Relaxed structures from a DFT study of Si on Al's site in GaAlAs2 (P-4m2)

They can include metastable forms and reference structures, such as a clean host or a free molecule. Learned potentials proposed many of the starting structures, and made any amorphous part.

A periodic cell (Al11As24Ga12Si, charge +1), relaxed in r2SCAN:
48
Lattice="-4.0142 -8.0284 -5.6691 4.0142 -8.0284 5.6691 -8.0284 4.0142 5.6691" pbc="T T T"
Al -6.007 -6.012 -2.784
As -2 -7.981 -1.453
As -2 -4.064 -1.453
As -1.979 -12.031 -1.4
As -6.016 -8.04 -1.425
As -6.034 -3.993 -1.4
Ga -3.996 -12.038 0.004
Ga -8.014 -8.041 0.01
Ga -4.025 -8.007 0.003
Ga -12.001 -4.034 0.01
Ga -8.05 -4.037 0.02
Ga -4.027 -4.042 0.003
As -3.984 -10.024 1.409
As 0.006 -10.012 1.424
As -8.014 -6.034 1.43
As -4.002 -6.024 1.438
As -4.016 -2.025 1.408
As -0.011 -2.035 1.41
As 0.058 -14.047 1.468
As 0.009 -6.03 1.458
As -8.063 -2.006 1.461
Al -5.995 -10.024 2.825
Al -1.997 -10.023 2.846
Al -10.032 -6.029 2.811
Al -6.012 -6.018 2.845
Si -10.025 -2.007 2.841
Al -2.013 -2.02 2.837
Al -2.006 -6.03 2.867
Al -6.006 -2.017 2.863
As -6.004 -12.033 4.235
As -6.008 -8.027 4.245
As -5.998 -0.002 4.244
As -2.004 -8.04 4.28
As 2.03 -8.037 4.274
As -5.998 -4.02 4.258
As -1.991 -4.015 4.256
Ga -7.987 -8.006 5.685
Ga -4.027 -8.004 5.684
Ga 0.015 -8.029 5.685
Ga -7.996 -3.984 5.672
Ga -3.989 -4.01 5.684
Ga -7.994 -0.045 5.67
As -3.981 -6.014 7.105
As 0.045 -6.016 7.094
As -3.999 -2.009 7.104
Al -5.997 -6.011 8.485
Al -1.966 -6.021 8.509
Al -5.995 -2.008 8.528

A periodic cell (Al11As24Ga12Si, charge -1), relaxed in r2SCAN:
48
Lattice="-4.0142 -8.0284 -5.6691 4.0142 -8.0284 5.6691 -8.0284 4.0142 5.6691" pbc="T T T"
Al -5.961 -6.026 -2.919
As -6.037 -8.018 -1.451
As -2.015 -12.035 -1.442
As -1.983 -8.044 -1.411
As -6.049 -4.039 -1.446
As -2.005 -4.02 -1.407
Ga -8.074 -4.035 -0.06
Ga 0.011 -8.086 0.033
Ga -8.028 -8.016 -0.011
Ga -4.029 -8.005 -0.025
Ga -4.053 -4.01 0.002
Ga 0.005 -3.966 0.015
Ga -0.045 -15.978 0.054
Ga -0.042 -12.131 0.061
As -8.036 -1.999 1.317
As 0 -10.082 1.448
As -4.015 -10.028 1.394
As -8.037 -6.007 1.406
As -4.024 -6.021 1.419
As -0.008 -6.026 1.398
As -0.01 -1.975 1.445
As 0.145 -14.056 1.516
As -4.065 -2.012 1.452
Al -6.026 -10.026 2.816
Al -2.015 -10.045 2.837
Al -10.037 -6.012 2.82
Al -6.036 -6.023 2.827
Al -2.001 -6.025 2.822
Al 1.983 -6.03 2.832
Al -2.028 -2.006 2.827
Al -6.138 -1.998 2.889
Si -8.88 -2.012 3.576
As -6.08 -12.033 4.218
As -6.077 -8.022 4.225
As -2.02 -8.029 4.232
As 1.988 -8.049 4.236
As -6.022 -4.042 4.249
As -2.018 -4.018 4.23
As -6.018 0.052 4.246
Ga -4.057 -8.002 5.61
Ga -0.005 -4.019 5.644
Ga -0.015 -8.047 5.673
Ga -4.017 -4.023 5.664
As -4.012 -6.031 7.078
As 0.003 -6.021 7.071
As -4.03 -2.006 7.075
Al -6.015 -6.045 8.496
Al -2 -6.003 8.488

A periodic cell (Al11As24Ga12Si, atomic moments summing to 0.3 μB), relaxed in r2SCAN:
48
Lattice="-4.0142 -8.0284 -5.6691 4.0142 -8.0284 5.6691 -8.0284 4.0142 5.6691" pbc="T T T"
Al -5.992 -6.019 -2.796
Si -1.981 -6.024 -2.772
As -1.998 -8.064 -1.479
As -2.011 -3.981 -1.471
As -1.978 -12.073 -1.397
As -6.012 -8.039 -1.424
As -6.024 -4.006 -1.402
Ga -3.987 -12.04 0.017
Ga -8.015 -8.037 0.01
Ga -4.001 -8.031 -0.008
Ga -12.004 -4.027 0.029
Ga -8.053 -4.025 0.017
Ga -4.011 -4.015 0
As -3.985 -10.023 1.422
As 0.008 -10.012 1.428
As -8.026 -6.029 1.422
As -3.998 -6.025 1.413
As 0.016 -6.022 1.421
As -4.015 -2.018 1.421
As 0.002 -2.033 1.42
As 0.082 -14.048 1.467
As -8.069 -2.012 1.452
Al -6.001 -10.027 2.834
Al -10.031 -6.079 2.839
Al -6.011 -6.018 2.831
Al -1.993 -6.024 2.845
Al -2.002 -2.023 2.843
Al -1.991 -10.024 2.858
Al -6.017 -2.016 2.861
As -6.015 -12.042 4.238
As -6.009 -8.022 4.243
As -6.01 -0.002 4.249
As -2.004 -8.027 4.276
As 2.035 -8.002 4.274
As -6.007 -4.023 4.252
As -1.982 -4.021 4.257
Ga -7.988 -8.009 5.698
Ga -4.03 -8.01 5.691
Ga 0.022 -8.028 5.684
Ga -8.016 -4.006 5.666
Ga -3.991 -4.013 5.677
Ga -8.024 -0.012 5.664
As -4.002 -6.01 7.101
As 0.038 -6.021 7.103
As -3.998 -2.012 7.09
Al -6.01 -5.965 8.513
Al -1.985 -6.025 8.509
Al -5.997 -2.01 8.523

A periodic cell (Al23As48Ga24Si, atomic moments summing to 0.6 μB), relaxed in r2SCAN:
96
Lattice="8.0284 0 -11.3381 4.0142 12.0426 -5.6691 8.0284 4.0142 11.3381" pbc="T T T"
As 10.03 8.031 -12.756
As 10.024 12.036 -12.75
As 14.053 12.096 -12.787
Ga 8.045 4.034 -11.34
Ga 12.041 8.038 -11.35
Ga 12.022 12.058 -11.336
As 8.077 2.017 -9.876
As 8.019 6.034 -9.914
As 12.05 6.041 -9.912
As 8.029 10.036 -9.909
As 12.043 10.047 -9.918
As 16.062 14.054 -9.891
Al 6.025 2.008 -8.464
Si 10.038 2.004 -8.512
Al 10.034 6.016 -8.536
Al 10.033 10.034 -8.502
Al 14.044 10.039 -8.5
Al 14.049 14.05 -8.485
As 6.009 4.024 -7.081
As 10.034 3.966 -7.128
As 6.016 8.03 -7.085
As 10.035 8.013 -7.098
As 14.043 8.033 -7.088
As 6.018 12.041 -7.099
As 10.016 12.049 -7.073
As 14.039 12.043 -7.08
Ga 8.008 3.988 -5.671
Ga 12.06 3.986 -5.672
Ga 8.029 8.016 -5.68
Ga 12.036 8.018 -5.672
Ga 4.039 12.024 -5.66
Ga 8.001 12.014 -5.665
Ga 12.03 12.035 -5.663
Ga 16.048 12.039 -5.667
As 8.033 6.012 -4.253
As 12.034 6.008 -4.255
As 4.01 2.011 -4.242
As 8.026 2.008 -4.228
As 4.017 6.026 -4.239
As 4.003 10.03 -4.239
As 8.03 10.023 -4.24
As 12.044 10.027 -4.24
As 16.051 10.036 -4.243
As 12.016 14.052 -4.245
As 16.041 14.051 -4.241
Al 6.018 10.037 -2.858
Al 6.01 2.007 -2.829
Al 6.023 6.016 -2.838
Al 10.034 6.013 -2.834
Al 14.045 6.012 -2.839
Al 10.04 10.024 -2.831
Al 14.052 10.025 -2.828
Al 18.06 10.045 -2.841
Al 10.03 14.048 -2.802
Al 14.031 14.048 -2.833
Al 18.048 14.045 -2.832
As 2.004 4.021 -1.431
As 6.009 4.012 -1.406
As 10.035 4.018 -1.408
As 14.063 4.028 -1.397
As 6.023 8.043 -1.43
As 10.034 8.021 -1.419
As 14.054 8.015 -1.412
As 10.037 12.034 -1.416
As 14.04 12.041 -1.424
Ga 3.99 4.043 0
Ga 8.021 4.018 0.003
Ga 12.045 4.013 0.007
Ga 8.025 8.028 -0.005
Ga 12.042 8.027 -0.001
Ga 12.044 12.04 0.006
Ga 8.047 12.06 0.009
Ga 16.047 12.05 -0.008
As 8.04 6.029 1.428
As 12.068 6.026 1.429
As 8.016 10.043 1.418
As 12.037 10.036 1.426
As 12.04 14.053 1.429
As 3.967 2.015 1.455
Al 6.031 6.029 2.836
Al 10.051 6.025 2.837
Al 10.027 10.042 2.83
Al 14.041 10.04 2.837
Al 14.047 14.04 2.831
Al 10.048 14.057 2.853
As 10.031 4.017 4.246
As 10.027 8.037 4.245
As 6.028 4.023 4.25
As 10.028 12.046 4.251
Ga 8.034 4.014 5.673
Ga 12.028 4.011 5.675
Ga 8.022 8.028 5.666
Ga 12.026 8.032 5.673
Ga 12.034 12.034 5.665
As 8.023 6.025 7.094
Al 10.029 6.022 8.498

A periodic cell (Al23As48Ga24Si, charge +1), relaxed in r2SCAN:
96
Lattice="8.0284 0 -11.3381 4.0142 12.0426 -5.6691 8.0284 4.0142 11.3381" pbc="T T T"
As 10.029 8.031 -12.769
As 10.023 12.036 -12.76
As 14.051 12.098 -12.787
Ga 12.036 8.041 -11.356
Ga 8.049 4.035 -11.341
Ga 12.015 12.066 -11.338
As 8.08 2.006 -9.886
As 8.019 6.03 -9.921
As 12.052 6.038 -9.921
As 8.027 10.033 -9.916
As 12.046 10.046 -9.93
As 16.063 14.051 -9.898
Al 6.027 2.006 -8.474
Si 10.035 2.009 -8.504
Al 10.035 6.015 -8.54
Al 10.033 10.034 -8.507
Al 14.046 10.043 -8.508
As 6.008 4.02 -7.091
As 10.038 3.964 -7.119
As 6.014 8.028 -7.097
As 10.037 8.007 -7.102
As 14.047 8.033 -7.1
As 6.021 12.043 -7.103
As 10.023 12.045 -7.079
As 14.04 12.043 -7.088
Ga 8.001 3.991 -5.671
Ga 12.073 3.99 -5.667
Ga 8.024 8.016 -5.687
Ga 12.043 8.022 -5.678
Ga 4.037 12.017 -5.668
Ga 8.005 12.014 -5.67
Ga 12.037 12.034 -5.662
Ga 16.049 12.039 -5.671
As 4.008 2.008 -4.254
As 8.034 6.008 -4.261
As 12.032 6.01 -4.263
As 8.034 10.018 -4.252
As 16.052 10.034 -4.25
As 12.015 14.048 -4.253
As 8.026 2.008 -4.234
As 4.012 6.021 -4.246
As 4.004 10.023 -4.248
As 12.047 10.022 -4.245
As 16.038 14.046 -4.249
Al 6.02 10.042 -2.866
Al 6.005 2.007 -2.831
Al 10.036 2.009 -2.822
Al 6.019 6.021 -2.839
Al 10.034 6.013 -2.837
Al 14.048 6.014 -2.845
Al 10.042 10.025 -2.837
Al 14.055 10.024 -2.827
Al 18.058 10.041 -2.844
Al 10.029 14.049 -2.809
Al 14.029 14.049 -2.836
Al 18.047 14.048 -2.842
As 2.006 4.014 -1.434
As 6.008 4.011 -1.41
As 10.033 4.015 -1.415
As 14.059 4.028 -1.404
As 6.022 8.047 -1.432
As 10.04 8.021 -1.427
As 14.056 8.009 -1.411
As 10.043 12.036 -1.425
As 14.046 12.04 -1.427
Ga 3.989 4.043 0
Ga 8.022 4.018 0.002
Ga 12.042 4.013 0.006
Ga 8.03 8.027 -0.012
Ga 12.043 8.027 0.001
Ga 12.049 12.039 0.003
Ga 8.057 12.065 0.005
Ga 16.051 12.052 -0.01
Ga 16.043 16.052 0.003
As 3.961 2.007 1.449
As 8.04 6.026 1.418
As 12.067 6.021 1.422
As 8.013 10.041 1.402
As 12.037 10.034 1.42
As 12.04 14.048 1.419
Al 6.034 6.029 2.83
Al 10.05 6.024 2.833
Al 10.024 10.043 2.823
Al 14.04 10.038 2.831
Al 14.046 14.044 2.826
Al 10.051 14.057 2.851
As 6.031 4.021 4.242
As 10.033 4.015 4.242
As 10.026 8.035 4.238
As 10.028 12.042 4.245
Ga 8.036 4.014 5.67
Ga 8.022 8.032 5.663
Ga 12.025 8.034 5.668
Ga 12.035 12.031 5.661
As 8.024 6.023 7.082
Al 10.03 6.022 8.49

A periodic cell (Al11As24Ga12Si, charge +1), relaxed in HSE06:
48
Lattice="-4.0142 -8.0284 -5.6691 4.0142 -8.0284 5.6691 -8.0284 4.0142 5.6691" pbc="T T T"
Al -6.007 -6.012 -2.784
As -2 -7.981 -1.453
As -2 -4.064 -1.453
As -1.979 -12.031 -1.4
As -6.016 -8.04 -1.425
As -6.034 -3.993 -1.4
Ga -3.996 -12.038 0.004
Ga -8.014 -8.041 0.01
Ga -4.025 -8.007 0.003
Ga -12.001 -4.034 0.01
Ga -8.05 -4.037 0.02
Ga -4.027 -4.042 0.003
As -3.984 -10.024 1.409
As 0.006 -10.012 1.424
As -8.014 -6.034 1.43
As -4.002 -6.024 1.438
As -4.016 -2.025 1.408
As -0.011 -2.035 1.41
As 0.058 -14.047 1.468
As 0.009 -6.03 1.458
As -8.063 -2.006 1.461
Al -5.995 -10.024 2.825
Al -1.997 -10.023 2.846
Al -10.032 -6.029 2.811
Al -6.012 -6.018 2.845
Si -10.025 -2.007 2.841
Al -2.013 -2.02 2.837
Al -2.006 -6.03 2.867
Al -6.006 -2.017 2.863
As -6.004 -12.033 4.235
As -6.008 -8.027 4.245
As -5.998 -0.002 4.244
As -2.004 -8.04 4.28
As 2.03 -8.037 4.274
As -5.998 -4.02 4.258
As -1.991 -4.015 4.256
Ga -7.987 -8.006 5.685
Ga -4.027 -8.004 5.684
Ga 0.015 -8.029 5.685
Ga -7.996 -3.984 5.672
Ga -3.989 -4.01 5.684
Ga -7.994 -0.045 5.67
As -3.981 -6.014 7.105
As 0.045 -6.016 7.094
As -3.999 -2.009 7.104
Al -5.997 -6.011 8.485
Al -1.966 -6.021 8.509
Al -5.995 -2.008 8.528

A periodic cell (Al11As24Ga12Si, net moment 1 μB), relaxed in HSE06:
48
Lattice="-4.0142 -8.0284 -5.6691 4.0142 -8.0284 5.6691 -8.0284 4.0142 5.6691" pbc="T T T"
Al -5.992 -6.019 -2.796
Si -1.981 -6.024 -2.772
As -1.998 -8.064 -1.479
As -2.011 -3.981 -1.471
As -1.978 -12.073 -1.397
As -6.012 -8.039 -1.424
As -6.024 -4.006 -1.402
Ga -3.987 -12.04 0.017
Ga -8.015 -8.037 0.01
Ga -4.001 -8.031 -0.008
Ga -12.004 -4.027 0.029
Ga -8.053 -4.025 0.017
Ga -4.011 -4.015 0
As -3.985 -10.023 1.422
As 0.008 -10.012 1.428
As -8.026 -6.029 1.422
As -3.998 -6.025 1.413
As 0.016 -6.022 1.421
As -4.015 -2.018 1.421
As 0.002 -2.033 1.42
As 0.082 -14.048 1.467
As -8.069 -2.012 1.452
Al -6.001 -10.027 2.834
Al -10.031 -6.079 2.839
Al -6.011 -6.018 2.831
Al -1.993 -6.024 2.845
Al -2.002 -2.023 2.843
Al -1.991 -10.024 2.858
Al -6.017 -2.016 2.861
As -6.015 -12.042 4.238
As -6.009 -8.022 4.243
As -6.01 -0.002 4.249
As -2.004 -8.027 4.276
As 2.035 -8.002 4.274
As -6.007 -4.023 4.252
As -1.982 -4.021 4.257
Ga -7.988 -8.009 5.698
Ga -4.03 -8.01 5.691
Ga 0.022 -8.028 5.684
Ga -8.016 -4.006 5.666
Ga -3.991 -4.013 5.677
Ga -8.024 -0.012 5.664
As -4.002 -6.01 7.101
As 0.038 -6.021 7.103
As -3.998 -2.012 7.09
Al -6.01 -5.965 8.513
Al -1.985 -6.025 8.509
Al -5.997 -2.01 8.523

A periodic cell (Al11As24Ga12Si, charge -1), relaxed in HSE06:
48
Lattice="-4.0142 -8.0284 -5.6691 4.0142 -8.0284 5.6691 -8.0284 4.0142 5.6691" pbc="T T T"
Al -5.94 -6.026 -2.943
As -6.034 -8.006 -1.459
As -6.044 -4.052 -1.453
As -2.01 -12.034 -1.443
As -1.986 -8.04 -1.42
As -2.005 -4.024 -1.414
Ga -8.07 -4.034 -0.061
Ga 0.005 -8.093 0.032
Ga -8.026 -8.013 -0.015
Ga -4.03 -8.007 -0.027
Ga -4.05 -4.011 0
Ga 0 -3.963 0.02
Ga -0.051 -15.947 0.061
Ga -0.047 -12.159 0.068
As -8.049 -2 1.322
As -0.006 -10.099 1.439
As -4.014 -10.029 1.397
As -8.034 -6.007 1.409
As -4.02 -6.022 1.419
As -0.008 -6.03 1.392
As -0.011 -1.954 1.435
As 0.194 -14.055 1.55
As -4.063 -2.013 1.452
Al -2.014 -10.052 2.838
Al 2.002 -10.059 2.826
Al -6.025 -10.029 2.821
Al -10.043 -6.012 2.816
Al -6.031 -6.024 2.83
Al -1.997 -6.024 2.824
Al 1.981 -6.028 2.831
Al -2.025 -1.999 2.824
Al -6.142 -1.996 2.887
Si -8.883 -2.011 3.579
As -6.085 -12.035 4.227
As -6.087 -8.025 4.23
As -2.022 -8.032 4.231
As 1.99 -8.047 4.234
As -6.027 -4.038 4.25
As -2.018 -4.013 4.23
As -6.025 0.05 4.249
Ga -4.062 -8.004 5.61
Ga -0.003 -4.018 5.646
Ga -0.015 -8.047 5.672
Ga -4.019 -4.022 5.664
As -4.019 -6.034 7.081
As 0.004 -6.021 7.074
As -4.028 -2.003 7.077
Al -2.003 -6.003 8.489

A periodic cell (Al11As24Ga12Si, charge +1), relaxed in DD-RSH-CAM:
48
Lattice="-4.0142 -8.0284 -5.6691 4.0142 -8.0284 5.6691 -8.0284 4.0142 5.6691" pbc="T T T"
Al -6.006 -6.012 -2.784
As -1.998 -7.982 -1.46
As -2.002 -4.064 -1.462
As -1.981 -12.032 -1.408
As -6.019 -8.041 -1.433
As -6.032 -3.993 -1.407
Ga -3.996 -12.04 0.008
Ga -8.013 -8.043 0.014
Ga -4.026 -8.004 0.001
Ga -12 -4.036 0.014
Ga -8.051 -4.033 0.018
Ga -4.027 -4.045 0.007
As -3.984 -10.021 1.413
As 0.006 -10.014 1.434
As -8.014 -6.032 1.434
As -4.002 -6.026 1.448
As -4.016 -2.022 1.412
As -0.011 -2.037 1.42
As 0.057 -14.044 1.472
As 0.009 -6.027 1.462
As -8.063 -2.008 1.471
Al -5.993 -10.024 2.825
Al -1.999 -10.024 2.846
Al -10.03 -6.029 2.811
Al -6.014 -6.019 2.845
Si -10.027 -2.008 2.841
Al -2.015 -2.021 2.836
Al -2.005 -6.029 2.867
Al -6.004 -2.017 2.863
As -6.007 -12.034 4.227
As -6.005 -8.028 4.238
As -6 -4.021 4.25
As -1.988 -4.016 4.249
As -5.995 -0.003 4.238
As -2.006 -8.04 4.272
As 2.032 -8.038 4.267
Ga -7.988 -8.002 5.683
Ga -4.027 -8.006 5.688
Ga 0.014 -8.026 5.682
Ga -7.995 -3.986 5.676
Ga -3.99 -4.006 5.682
Ga -7.995 -0.042 5.667
As -3.98 -6.011 7.109
As 0.045 -6.018 7.104
As -3.999 -2.011 7.114
Al -5.995 -6.011 8.485
Al -1.968 -6.022 8.509
Al -5.997 -2.008 8.528

A periodic cell (Al11As24Ga12Si, net moment 1 μB), relaxed in DD-RSH-CAM:
48
Lattice="-4.0142 -8.0284 -5.6691 4.0142 -8.0284 5.6691 -8.0284 4.0142 5.6691" pbc="T T T"
Al -2.008 -10.082 -2.825
Al -5.992 -6.017 -2.79
Si -1.973 -6.023 -2.784
As -2.006 -8.051 -1.478
As -2.009 -3.99 -1.478
As -1.972 -12.068 -1.402
As -6.009 -8.04 -1.428
As -6.035 -4.001 -1.404
Ga -3.991 -12.039 0.008
Ga -8.019 -8.037 0.002
Ga -4.004 -8.033 -0.003
Ga -11.997 -4.021 0.029
Ga -8.056 -4.032 0.026
Ga -4.011 -4.011 -0.007
As -3.982 -10.03 1.43
As 0.005 -10.013 1.432
As -8.028 -6.042 1.437
As -3.992 -6.019 1.413
As 0.013 -6.028 1.427
As -4.013 -2.022 1.431
As 0 -2.029 1.424
As 0.079 -14.048 1.482
As -8.063 -2.008 1.453
Al -6 -10.03 2.831
Al 2.014 -9.987 2.846
Al -6.006 -6.02 2.825
Al -1.994 -6.028 2.845
Al -2 -2.022 2.845
Al -1.99 -10.021 2.862
Al -6.016 -2.015 2.862
As -6.01 -12.042 4.23
As -6.011 -8.023 4.23
As -6.001 -4.027 4.242
As -1.99 -4.024 4.246
As -6.016 0.004 4.237
As -2.001 -8.025 4.277
As 2.037 -8.005 4.271
Ga -7.982 -8.014 5.699
Ga -4.034 -8.01 5.688
Ga 0.023 -8.031 5.688
Ga -8.018 -4.01 5.658
Ga -3.992 -4.011 5.679
Ga -8.027 -0.013 5.662
As -4.002 -6.011 7.11
As 0.044 -6.017 7.105
As -3.999 -2.005 7.098
Al -1.98 -6.021 8.504
Al -5.997 -2.009 8.525

A periodic cell (Al11As24Ga12Si, charge -1), relaxed in DD-RSH-CAM:
48
Lattice="-4.0142 -8.0284 -5.6691 4.0142 -8.0284 5.6691 -8.0284 4.0142 5.6691" pbc="T T T"
Al -5.935 -6.025 -2.943
As -6.034 -8.006 -1.466
As -6.046 -4.052 -1.458
As -2.007 -12.035 -1.446
As -1.99 -8.04 -1.43
As -2.009 -4.025 -1.424
Ga -8.072 -4.035 -0.06
Ga 0.002 -8.092 0.029
Ga -8.028 -8.014 -0.016
Ga -4.03 -8.006 -0.029
Ga -4.05 -4.012 -0.002
Ga -0.003 -3.965 0.017
Ga -0.05 -15.944 0.066
Ga -0.045 -12.162 0.073
As -8.051 -1.999 1.329
As -0.007 -10.097 1.443
As -4.014 -10.028 1.402
As -8.035 -6.008 1.415
As -4.02 -6.022 1.424
As -0.01 -6.03 1.397
As -0.011 -1.956 1.438
As -4.061 -2.014 1.455
As 0.207 -14.056 1.567
Al -2.015 -10.052 2.839
Al 2.001 -10.057 2.826
Al -6.025 -10.028 2.821
Al -10.044 -6.014 2.816
Al -6.032 -6.024 2.83
Al -1.998 -6.025 2.825
Al 1.98 -6.028 2.831
Al -2.025 -2 2.824
Al -6.137 -1.996 2.882
Si -8.882 -2.012 3.582
As -6.087 -12.034 4.222
As -6.09 -8.025 4.226
As -2.022 -8.033 4.227
As 1.992 -8.045 4.231
As -6.029 -4.036 4.242
As -2.019 -4.013 4.225
As -6.028 0.049 4.24
Ga -4.063 -8.003 5.611
Ga -0.002 -4.018 5.646
Ga -0.014 -8.047 5.673
Ga -4.02 -4.021 5.663
As -4.019 -6.033 7.087
As 0.008 -6.02 7.08
As -4.029 -2.003 7.082
Al -2.002 -6.002 8.488
